Relaxed structures from a DFT study of a free-standing 0.73 nm diameter [0001] nanowire of Os (P63/mmc); 13 atoms per repeat

They can include metastable forms, forms that only their symmetry keeps from distorting, and reference structures, such as a clean host or a free molecule. Many lattices were held, and may come from another functional.

A wire (13 Os atoms), relaxed in PBEsol:
13
Lattice="4.3192 0 0 0 17.3 0 0 -8.65 14.9822" pbc="T F F"
Os 3.24 4.532 4.514
Os 1.08 5.494 5.15
Os 1.072 2.949 5.337
Os 3.234 2.976 6.626
Os 3.239 5.748 6.758
Os 1.08 6.876 7.376
Os 1.077 4.324 7.49
Os 1.078 1.713 7.647
Os 3.238 1.647 8.804
Os 3.232 4.252 9.09
Os 3.234 6.801 9.159
Os 1.074 5.765 9.674
Os 1.071 3.147 9.758

A wire (13 Os atoms), relaxed in PBEsol:
13
Lattice="4.3192 0 0 0 17.3 0 0 -8.65 14.9822" pbc="T F F"
Os 3.239 4.325 4.535
Os 1.08 3.043 5.273
Os 1.08 5.607 5.273
Os 3.239 2.88 6.657
Os 3.239 5.77 6.657
Os 1.08 1.763 7.49
Os 1.08 4.325 7.491
Os 1.08 6.887 7.49
Os 3.239 1.765 8.969
Os 3.239 6.885 8.969
Os 3.239 4.325 9.16
Os 1.08 3.045 9.711
Os 1.08 5.605 9.711

A wire (13 Os atoms), relaxed in r2SCAN:
13
Lattice="4.3192 0 0 0 17.3 0 0 -8.65 14.9822" pbc="T F F"
Os 3.239 4.563 4.492
Os 1.08 5.482 5.113
Os 1.072 2.944 5.336
Os 3.234 2.954 6.617
Os 3.238 5.767 6.743
Os 1.079 6.88 7.372
Os 1.077 4.325 7.491
Os 1.079 1.687 7.677
Os 3.238 1.611 8.786
Os 3.232 4.255 9.114
Os 3.235 6.805 9.197
Os 1.075 5.804 9.682
Os 1.072 3.149 9.764

A wire (13 Os atoms, net moment 6.2 μB), relaxed in r2SCAN:
13
Lattice="4.3192 0 0 0 17.3 0 0 -8.65 14.9822" pbc="T F F"
Os 3.237 4.527 4.515
Os 1.078 5.499 5.142
Os 1.076 2.929 5.315
Os 3.235 2.959 6.6
Os 3.238 5.781 6.754
Os 1.078 6.906 7.371
Os 1.076 4.325 7.491
Os 1.077 1.704 7.647
Os 3.236 1.648 8.805
Os 3.234 4.237 9.119
Os 3.235 6.802 9.154
Os 1.075 5.77 9.683
Os 1.075 3.138 9.787
